Relaxed structures: P21/c La2SiO5(010) on F-43m AlAs(110)

3 cells of La2SiO5(010) on 8 of AlAs(110), with [10-1] along [3-3-2]; the film is strained by +0.0% and −1.8% in the plane and +1.2% along its normal. The learned potential PET-MAD placed the film on the substrate, for up to three pairs of terminations. DFT then relaxed up to 6 Å on each side of the interface, with the rest of the substrate held and the rest of the film rigid, and the same atoms of each slab alone.

The interface (72 Al, 72 As, 60 La, 150 O and 30 Si atoms), relaxed in r2SCAN+rVV10:
384
Lattice="-12.0219 -5.6672 0 8.0146 -11.3344 0 0 0 50.4" pbc="T T F"
As -6.015 -12.921 6.816
As -2.008 -12.921 6.816
As 2 -12.921 6.816
As -10.022 -7.254 6.816
As -6.015 -7.254 6.816
As -2.008 -7.254 6.816
As 2 -7.254 6.816
As -2.008 -1.587 6.816
Al -4.011 -11.763 7.495
Al -0.003 -11.763 7.495
Al 4.004 -11.763 7.495
Al -8.018 -6.096 7.495
Al -4.011 -6.096 7.495
Al -0.003 -6.096 7.495
Al 4.004 -6.096 7.495
Al -0.003 -0.429 7.495
Al -6.01 -14.153 8.937
Al -2.003 -14.153 8.937
Al 2.004 -14.153 8.937
Al -10.018 -8.486 8.937
Al -6.01 -8.486 8.937
Al -2.003 -8.486 8.937
Al 2.004 -8.486 8.937
Al -2.003 -2.819 8.937
As -4.008 -15.576 9.051
As -8.015 -9.909 9.051
As -4.008 -9.909 9.051
As -0.001 -9.909 9.051
As 4.007 -9.909 9.051
As -8.015 -4.242 9.051
As -4.008 -4.242 9.051
As -0.001 -4.242 9.051
As -6.01 -12.779 11.014
As -2.003 -12.779 11.014
As 2.005 -12.779 11.014
As -10.017 -7.112 11.014
As -6.01 -7.112 11.014
As -2.003 -7.112 11.014
As 2.005 -7.112 11.014
As -2.003 -1.445 11.014
Al -4.006 -11.349 11.054
Al 0.002 -11.349 11.054
Al 4.009 -11.349 11.054
Al -8.013 -5.682 11.054
Al -4.006 -5.682 11.054
Al 0.002 -5.682 11.054
Al 4.009 -5.682 11.054
Al 0.002 -0.015 11.054
As -4.007 -15.585 13.037
Al -2.004 -14.168 13.037
As -8.015 -9.918 13.037
As -4.007 -9.918 13.037
As 0 -9.918 13.037
As 4.007 -9.918 13.037
Al -6.011 -8.501 13.037
Al -2.004 -8.501 13.037
Al 2.004 -8.501 13.037
Al 6.011 -8.501 13.037
As -8.015 -4.25 13.037
As -4.007 -4.25 13.037
As 0 -4.25 13.037
Al -6.011 -2.834 13.037
Al -2.004 -2.834 13.037
Al 2.004 -2.834 13.037
As -6.011 -12.751 15.04
As -2.004 -12.751 15.04
As 2.004 -12.751 15.04
Al -4.007 -11.334 15.04
Al 0 -11.334 15.04
Al 4.007 -11.334 15.04
As -10.018 -7.084 15.04
As -6.011 -7.084 15.04
As -2.004 -7.084 15.04
As 2.004 -7.084 15.04
Al -8.015 -5.667 15.04
Al -4.007 -5.667 15.04
Al 0 -5.667 15.04
Al 4.007 -5.667 15.04
As -2.004 -1.417 15.04
Al 0 0 15.04
As -4.007 -15.585 17.044
Al -2.004 -14.168 17.044
As -8.015 -9.918 17.044
As -4.007 -9.918 17.044
As 0 -9.918 17.044
As 4.007 -9.918 17.044
Al -6.011 -8.501 17.044
Al -2.004 -8.501 17.044
Al 2.004 -8.501 17.044
Al 6.011 -8.501 17.044
As -8.015 -4.25 17.044
As -4.007 -4.25 17.044
As 0 -4.25 17.044
Al -6.011 -2.834 17.044
Al -2.004 -2.834 17.044
Al 2.004 -2.834 17.044
As -2.042 -12.696 18.974
As 1.965 -12.747 19.049
Al 3.966 -11.339 19.007
As 1.969 -7.091 19.034
Al -8.019 -5.65 19.026
Al -0.043 -5.693 19.003
As -2.023 -1.383 19.006
Al 0.011 -0.028 18.985
As -6.034 -12.747 19.074
Al -4.048 -11.29 19.054
Al -0.041 -11.302 19.126
As -2.019 -7.154 19.116
As -9.997 -7.113 19.055
As -6.036 -7.093 19.061
Al -4.003 -5.683 19.074
Al 3.985 -5.648 19.119
As -4.035 -15.524 20.922
As 3.896 -9.825 20.947
Al -2.092 -14.02 21.006
Al 1.77 -8.572 20.993
As -0.052 -4.157 20.952
As -8.093 -4.112 20.976
Al -2.064 -2.764 21.012
Al 2.019 -14.139 21.077
As -4.089 -9.846 21.084
Al -6.093 -8.451 21.123
Al 5.943 -8.49 21.107
As -4 -4.225 21.063
Al 2.043 -2.894 21.059
Al -1.996 -8.532 21.218
As -0.101 -10.114 21.314
As -8.013 -10.024 21.271
Al -0.14 -6.028 22.427
Al 0.024 -0.383 22.39
Al -4.156 -11.817 22.473
Al -8.083 -5.943 22.506
Al 3.937 -11.568 22.555
As 1.78 -7.26 22.988
As -5.954 -6.895 23.02
As -2.18 -12.923 23.147
As -10.049 -7.221 23.119
As -2.023 -1.432 23.097
As 2.045 -12.936 23.198
Al 3.931 -6.114 23.164
Al -3.827 -5.472 23.175
As -6.022 -13.098 23.305
As -2.04 -7.162 23.284
Al -0.049 -11.682 23.486
O -3.527 -4.373 24.563
O 3.651 -5.706 24.876
O 0.05 -10.939 25.164
O -1.261 -13.317 25.488
La 0.154 -8.402 25.594
La 3.943 -13.067 25.687
O 4.462 -10.839 25.66
O -2.785 -15.728 25.791
La 6.8 -10.581 25.786
La -9.479 -9.166 25.766
O 2.542 -8.083 25.813
O -8.847 -7.078 25.997
La -6.551 -6.972 25.983
O -4.245 -6.429 25.974
Si 3.176 -6.645 26.138
Si -3.637 -4.945 26.094
La -2.52 -11.3 26.236
O -1.942 -9.162 26.206
Si -2.103 -14.365 26.328
O -1.878 -1.561 26.337
O -7.187 -9.223 26.365
O 1.788 -12.499 26.557
O -4.924 -10.674 26.614
O 0.365 -2.993 26.582
Si 0.617 -11.403 26.719
O 2.093 -5.698 26.914
O -4.602 -3.892 26.894
O -3.273 -13.514 27.143
O -2.337 -5.101 27.083
O 4.328 -7.009 27.246
O 1.164 -9.969 27.321
Si -0.702 -2.018 27.343
Si -5.991 -9.692 27.37
La 3.676 -9.516 27.439
O -1.072 -14.821 27.56
O 6.135 -9.363 27.575
La -2.888 -7.612 27.599
O -0.409 -7.295 27.614
O -0.547 -11.898 27.735
La -9.659 -5.773 27.664
O -7.106 -5.494 27.702
O -0.058 -0.55 27.727
O -5.332 -8.243 27.814
La 1.305 -14.49 27.937
La -5.387 -12.63 27.992
La 0.002 -4.966 28.027
O 3.426 -13.268 28.721
O -3.254 -11.365 28.735
O -6.54 -10.451 28.689
O 2.147 -3.756 28.689
O -1.214 -2.79 28.669
La -3.328 -4.067 29.321
La -2.055 -13.573 29.423
La 3.355 -5.976 29.356
O 4.519 -10.921 29.494
O -2.119 -9.028 29.534
La 0.407 -8.634 29.452
O 2.767 -8.394 29.457
O -3.823 -6.412 29.548
O -2.596 -15.898 29.648
La 7.034 -10.533 29.577
O -8.777 -7.124 29.571
La -6.246 -6.723 29.585
O -4.357 -13.779 29.98
Si 3.926 -12.367 29.952
Si -2.748 -10.468 29.964
Si -9.414 -8.573 29.969
O 1.022 -6.208 29.993
O -5.667 -4.319 29.988
O 0.231 -14.246 30.234
O -6.554 -12.492 30.292
O -1.17 -4.896 30.268
O -1.686 -11.367 30.82
O -8.365 -9.478 30.82
O -3.022 -1.922 30.82
Si -5.458 -13.37 31.114
O 2.781 -12.01 31.081
O -3.898 -10.121 31.081
Si -0.114 -5.814 31.114
Si -6.793 -3.925 31.114
O 1.445 -2.565 31.081
O 0.994 -9.861 31.509
La 3.412 -9.594 31.486
O 5.918 -9.139 31.53
O -5.685 -7.971 31.509
La -3.267 -7.705 31.486
O -0.761 -7.25 31.53
La -9.946 -5.816 31.486
O -7.44 -5.36 31.53
O -0.342 -0.415 31.509
La 0.447 -12.208 31.72
La -6.231 -10.319 31.72
La -0.888 -2.763 31.72
O -4.956 -12.567 32.406
O 0.387 -5.011 32.406
O -6.292 -3.121 32.406
O -1.616 -13.507 32.464
O 3.728 -5.951 32.464
O -2.951 -4.062 32.464
La 3.787 -13.151 33.148
La -2.892 -11.262 33.148
La 2.451 -3.706 33.148
O -2.766 -15.748 33.336
O 2.577 -8.192 33.336
O -4.102 -6.303 33.336
O 4.332 -10.806 33.359
La 6.752 -10.538 33.381
O -2.347 -8.917 33.359
La 0.073 -8.649 33.381
O -9.026 -7.028 33.359
La -6.606 -6.76 33.381
Si -2.117 -14.314 33.753
O -0.558 -11.063 33.783
O -7.237 -9.174 33.783
Si 3.226 -6.758 33.753
Si -3.453 -4.869 33.753
O -1.894 -1.618 33.783
O 1.652 -12.312 34.045
O -5.027 -10.423 34.045
O 0.317 -2.866 34.045
O -3.183 -13.428 34.619
O 2.16 -5.871 34.619
O -4.519 -3.982 34.619
O -0.974 -14.681 34.876
Si 0.584 -11.427 34.91
Si -6.095 -9.538 34.91
O 4.369 -7.125 34.876
O -2.31 -5.236 34.876
Si -0.752 -1.982 34.91
O 1.226 -9.991 35.328
La 3.738 -9.537 35.281
O 6.157 -9.269 35.303
O -5.453 -8.102 35.328
La -2.941 -7.647 35.281
O -0.521 -7.38 35.303
La -9.62 -5.758 35.281
O -7.2 -5.491 35.303
O -0.11 -0.546 35.328
La -5.321 -12.588 35.518
La 0.023 -5.032 35.518
La -6.656 -3.143 35.518
O 0.082 -12.238 36.198
O -6.597 -10.348 36.198
O -1.254 -2.792 36.198
O 3.425 -13.176 36.258
O -3.254 -11.287 36.258
O 2.089 -3.731 36.258
La -1.982 -13.536 36.946
La 3.361 -5.98 36.946
La -3.317 -4.091 36.946
O 4.566 -10.932 37.138
O -2.113 -9.043 37.138
O -8.792 -7.154 37.138
O -2.525 -15.879 37.157
La 7.077 -10.481 37.18
La 0.398 -8.592 37.18
O 2.818 -8.323 37.157
La -6.281 -6.703 37.18
O -3.861 -6.434 37.157
Si 3.925 -12.371 37.55
Si -2.754 -10.482 37.55
Si -9.433 -8.592 37.55
O -4.315 -13.736 37.584
O 1.028 -6.18 37.584
O -5.651 -4.291 37.584
O 0.154 -14.373 37.845
O -6.524 -12.484 37.845
O -1.181 -4.928 37.845
O -1.701 -11.405 38.391
O -8.38 -9.516 38.391
O -3.036 -1.96 38.391
Si -5.479 -13.401 38.702
O 2.804 -11.983 38.671
O -3.875 -10.094 38.671
Si -0.136 -5.845 38.702
Si -6.815 -3.956 38.702
O 1.468 -2.538 38.671
O 0.989 -9.851 39.119
La 3.394 -9.551 39.1
O 5.934 -9.182 39.122
O -5.69 -7.962 39.119
La -3.285 -7.662 39.1
O -0.745 -7.293 39.122
La -9.963 -5.773 39.1
O -7.424 -5.404 39.122
O -0.347 -0.405 39.119
La 0.48 -12.191 39.303
La -6.199 -10.302 39.303
La -0.856 -2.746 39.303
O -5.01 -12.558 39.986
O 0.333 -5.002 39.986
O -6.346 -3.113 39.986
O -1.531 -13.494 40.154
O 3.812 -5.938 40.154
O -2.867 -4.049 40.154
La 3.879 -13.149 40.656
La -2.799 -11.26 40.656
La 2.544 -3.704 40.656
O -2.832 -15.694 40.963
O 4.296 -10.73 41.035
O -2.383 -8.841 41.035
O 2.511 -8.138 40.963
O -9.062 -6.952 41.035
O -4.168 -6.249 40.963
La 6.782 -10.592 41.154
La 0.103 -8.703 41.154
La -6.576 -6.814 41.154
Si -2.192 -14.241 41.426
Si 3.151 -6.685 41.426
Si -3.527 -4.796 41.426
O 1.778 -12.286 41.481
O -0.496 -11.091 41.499
O -4.901 -10.397 41.481
O -7.174 -9.202 41.499
O 0.443 -2.841 41.481
O -1.831 -1.646 41.499
O -3.249 -13.206 42.099
O 2.094 -5.65 42.099
O -4.584 -3.761 42.099
Si 0.764 -11.479 42.523
Si -5.915 -9.59 42.523
Si -0.572 -2.034 42.523
O -1.153 -14.763 42.557
La 1.173 -14.546 42.635
La -5.506 -12.657 42.635
O 4.19 -7.207 42.557
O -2.488 -5.318 42.557
La -0.163 -5.1 42.635
O 1.384 -10.032 42.901
La 3.717 -9.495 42.851
O 5.984 -9.25 42.874
O -5.295 -8.143 42.901
La -2.962 -7.606 42.851
O -0.695 -7.361 42.874
La -9.641 -5.716 42.851
O -7.373 -5.471 42.874
O 0.048 -0.587 42.901
O 0.527 -12.546 43.68
O -6.152 -10.657 43.68
O -0.809 -3.101 43.68

The strained slab of P21/c La2SiO5(010) alone (60 La, 150 O and 30 Si atoms), relaxed in r2SCAN+rVV10:
240
Lattice="-12.0219 -5.6672 0 8.0146 -11.3344 0 0 0 32" pbc="T T F"
O -2.102 -13.137 6.636
O 3.241 -5.582 6.636
O -3.438 -3.692 6.638
O -2.981 -15.641 7.419
O 2.362 -8.085 7.419
O -4.318 -6.196 7.418
O 4.452 -10.777 7.486
La 6.74 -10.527 7.507
O -2.226 -8.888 7.483
La 0.063 -8.641 7.508
O -8.906 -6.999 7.483
La -6.617 -6.751 7.508
La 3.939 -13.026 7.686
La -2.741 -11.137 7.681
La -9.42 -9.248 7.68
Si -2.345 -14.198 7.799
O -0.413 -10.919 7.767
O -7.093 -9.03 7.768
Si 2.998 -6.642 7.799
Si -3.682 -4.754 7.8
O -1.746 -1.471 7.759
O 1.676 -12.475 8.23
O -5.003 -10.585 8.231
O 0.34 -3.03 8.229
O -1.085 -14.591 8.819
O -3.356 -13.387 8.84
O 4.258 -7.034 8.82
O 1.987 -5.83 8.839
O -2.421 -5.148 8.819
O -4.692 -3.943 8.842
Si 0.619 -11.439 8.908
Si -6.06 -9.55 8.909
Si -0.718 -1.993 8.904
La 3.667 -9.409 9.19
La -3.012 -7.521 9.189
La -9.692 -5.632 9.189
O 6.14 -9.262 9.302
O -0.539 -7.374 9.302
O -7.219 -5.486 9.302
O 1.255 -9.99 9.387
O -5.424 -8.1 9.387
O -0.082 -0.545 9.386
La 1.226 -14.408 9.685
La -5.452 -12.518 9.685
La -0.11 -4.962 9.684
O -0.05 -12.195 10.172
O -6.728 -10.306 10.173
O -1.392 -2.75 10.164
O 3.438 -13.128 10.342
O -3.24 -11.239 10.342
O 2.102 -3.683 10.342
La -2.062 -13.48 11.022
La 3.281 -5.923 11.021
La -3.398 -4.035 11.022
O -2.571 -15.83 11.217
O 4.514 -10.83 11.197
La 7.042 -10.446 11.236
O -2.165 -8.941 11.197
La 0.363 -8.557 11.237
O 2.772 -8.274 11.218
O -8.844 -7.052 11.197
La -6.316 -6.668 11.237
O -3.907 -6.385 11.217
Si 3.902 -12.278 11.629
Si -2.777 -10.389 11.629
Si -9.456 -8.5 11.629
O -4.383 -13.698 11.658
O 0.959 -6.141 11.657
O -5.719 -4.253 11.658
O 0.129 -14.262 11.939
O -6.55 -12.373 11.939
O -1.206 -4.815 11.939
O -1.729 -11.302 12.49
O -8.408 -9.413 12.49
O -3.065 -1.857 12.49
Si -5.501 -13.305 12.784
O 2.737 -11.945 12.751
O -3.941 -10.056 12.751
Si -0.158 -5.748 12.784
Si -6.837 -3.859 12.784
O 1.402 -2.499 12.751
O 0.95 -9.795 13.179
La 3.368 -9.529 13.156
O 5.874 -9.073 13.2
O -5.728 -7.906 13.179
La -3.31 -7.64 13.156
O -0.805 -7.184 13.2
La -9.989 -5.751 13.156
O -7.483 -5.295 13.2
O -0.385 -0.35 13.179
La 0.404 -12.143 13.39
La -6.275 -10.254 13.39
La -0.932 -2.697 13.39
O -1.659 -13.441 14.134
O -4.999 -12.501 14.076
O 3.684 -5.885 14.134
O 0.344 -4.945 14.076
O -2.995 -3.996 14.134
O -6.335 -3.056 14.076
La 3.744 -13.085 14.819
La -2.935 -11.196 14.819
La 2.408 -3.64 14.819
O -2.81 -15.683 15.006
O 4.289 -10.74 15.029
O -2.39 -8.851 15.029
O 2.533 -8.126 15.006
O -9.069 -6.962 15.029
O -4.145 -6.237 15.006
La 6.709 -10.472 15.051
La 0.03 -8.583 15.051
La -6.649 -6.694 15.051
Si -2.161 -14.248 15.423
Si 3.182 -6.692 15.423
Si -3.496 -4.803 15.423
O -0.602 -10.997 15.453
O -7.28 -9.108 15.453
O -1.937 -1.552 15.453
O 1.609 -12.246 15.715
O -5.07 -10.357 15.715
O 0.273 -2.801 15.715
O -3.226 -13.362 16.289
O 2.117 -5.806 16.289
O -4.562 -3.917 16.289
O -1.017 -14.616 16.546
O 4.326 -7.06 16.546
O -2.353 -5.171 16.546
Si 0.54 -11.362 16.58
Si -6.138 -9.473 16.58
Si -0.795 -1.917 16.58
O 1.183 -9.925 16.998
La 3.695 -9.471 16.951
O 6.114 -9.203 16.973
O -5.496 -8.036 16.998
La -2.984 -7.582 16.951
O -0.565 -7.314 16.973
La -9.663 -5.693 16.951
O -7.244 -5.425 16.973
O -0.153 -0.48 16.998
La 1.315 -14.412 17.188
La -5.364 -12.523 17.188
La -0.021 -4.966 17.188
O 3.382 -13.11 17.928
O 0.039 -12.172 17.868
O -3.297 -11.221 17.928
O -6.64 -10.283 17.868
O 2.046 -3.665 17.928
O -1.297 -2.727 17.868
La -2.025 -13.471 18.616
La 3.318 -5.914 18.616
La -3.361 -4.025 18.616
O -2.568 -15.814 18.827
O 4.523 -10.866 18.808
La 7.034 -10.415 18.85
O -2.156 -8.977 18.808
La 0.355 -8.526 18.85
O 2.775 -8.257 18.827
O -8.835 -7.088 18.808
La -6.324 -6.637 18.85
O -3.904 -6.368 18.827
Si 3.882 -12.305 19.22
Si -2.797 -10.416 19.22
Si -9.476 -8.527 19.22
O -4.358 -13.67 19.254
O 0.985 -6.114 19.254
O -5.694 -4.225 19.254
O 0.111 -14.307 19.515
O -6.568 -12.418 19.515
O -1.225 -4.862 19.515
O -1.744 -11.34 20.061
O -8.423 -9.45 20.061
O -3.08 -1.894 20.061
O 2.76 -11.918 20.341
O -3.918 -10.028 20.341
O 1.425 -2.472 20.341
Si -5.523 -13.335 20.372
Si -0.179 -5.779 20.372
Si -6.858 -3.89 20.372
O 0.946 -9.785 20.789
La 3.351 -9.486 20.77
O 5.89 -9.116 20.792
O -5.733 -7.896 20.789
La -3.328 -7.596 20.77
O -0.788 -7.227 20.792
La -10.007 -5.707 20.77
O -7.467 -5.338 20.792
O -0.39 -0.34 20.789
La 0.436 -12.126 20.974
La -6.242 -10.237 20.974
La -0.899 -2.68 20.974
O -5.054 -12.493 21.656
O 0.289 -4.936 21.656
O -6.389 -3.047 21.656
O -1.574 -13.428 21.824
O 3.769 -5.872 21.824
O -2.91 -3.983 21.824
La 3.836 -13.084 22.326
La -2.843 -11.195 22.326
La 2.5 -3.638 22.326
O -2.876 -15.629 22.633
O 2.467 -8.072 22.633
O -4.211 -6.183 22.633
O 4.253 -10.664 22.705
O -2.426 -8.775 22.705
O -9.105 -6.886 22.705
La 6.739 -10.526 22.824
La 0.06 -8.637 22.824
La -6.619 -6.748 22.824
Si -2.235 -14.175 23.096
Si 3.108 -6.619 23.096
Si -3.571 -4.73 23.096
O 1.735 -12.22 23.151
O -0.539 -11.025 23.169
O -4.944 -10.331 23.151
O -7.218 -9.136 23.169
O 0.399 -2.775 23.151
O -1.874 -1.58 23.169
O -3.292 -13.14 23.769
O 2.051 -5.584 23.769
O -4.628 -3.695 23.769
O -1.196 -14.697 24.227
Si 0.721 -11.414 24.193
Si -5.958 -9.525 24.193
O 4.147 -7.141 24.227
O -2.532 -5.252 24.227
Si -0.615 -1.968 24.193
La 1.13 -14.48 24.305
La -5.549 -12.591 24.305
La -0.206 -5.035 24.305
La 3.674 -9.429 24.521
O 5.941 -9.184 24.544
La -3.005 -7.54 24.521
O -0.738 -7.295 24.544
La -9.684 -5.651 24.521
O -7.417 -5.406 24.544
O 1.341 -9.967 24.571
O -5.338 -8.078 24.571
O 0.005 -0.521 24.571
O 0.484 -12.48 25.35
O -6.195 -10.591 25.35
O -0.852 -3.035 25.35
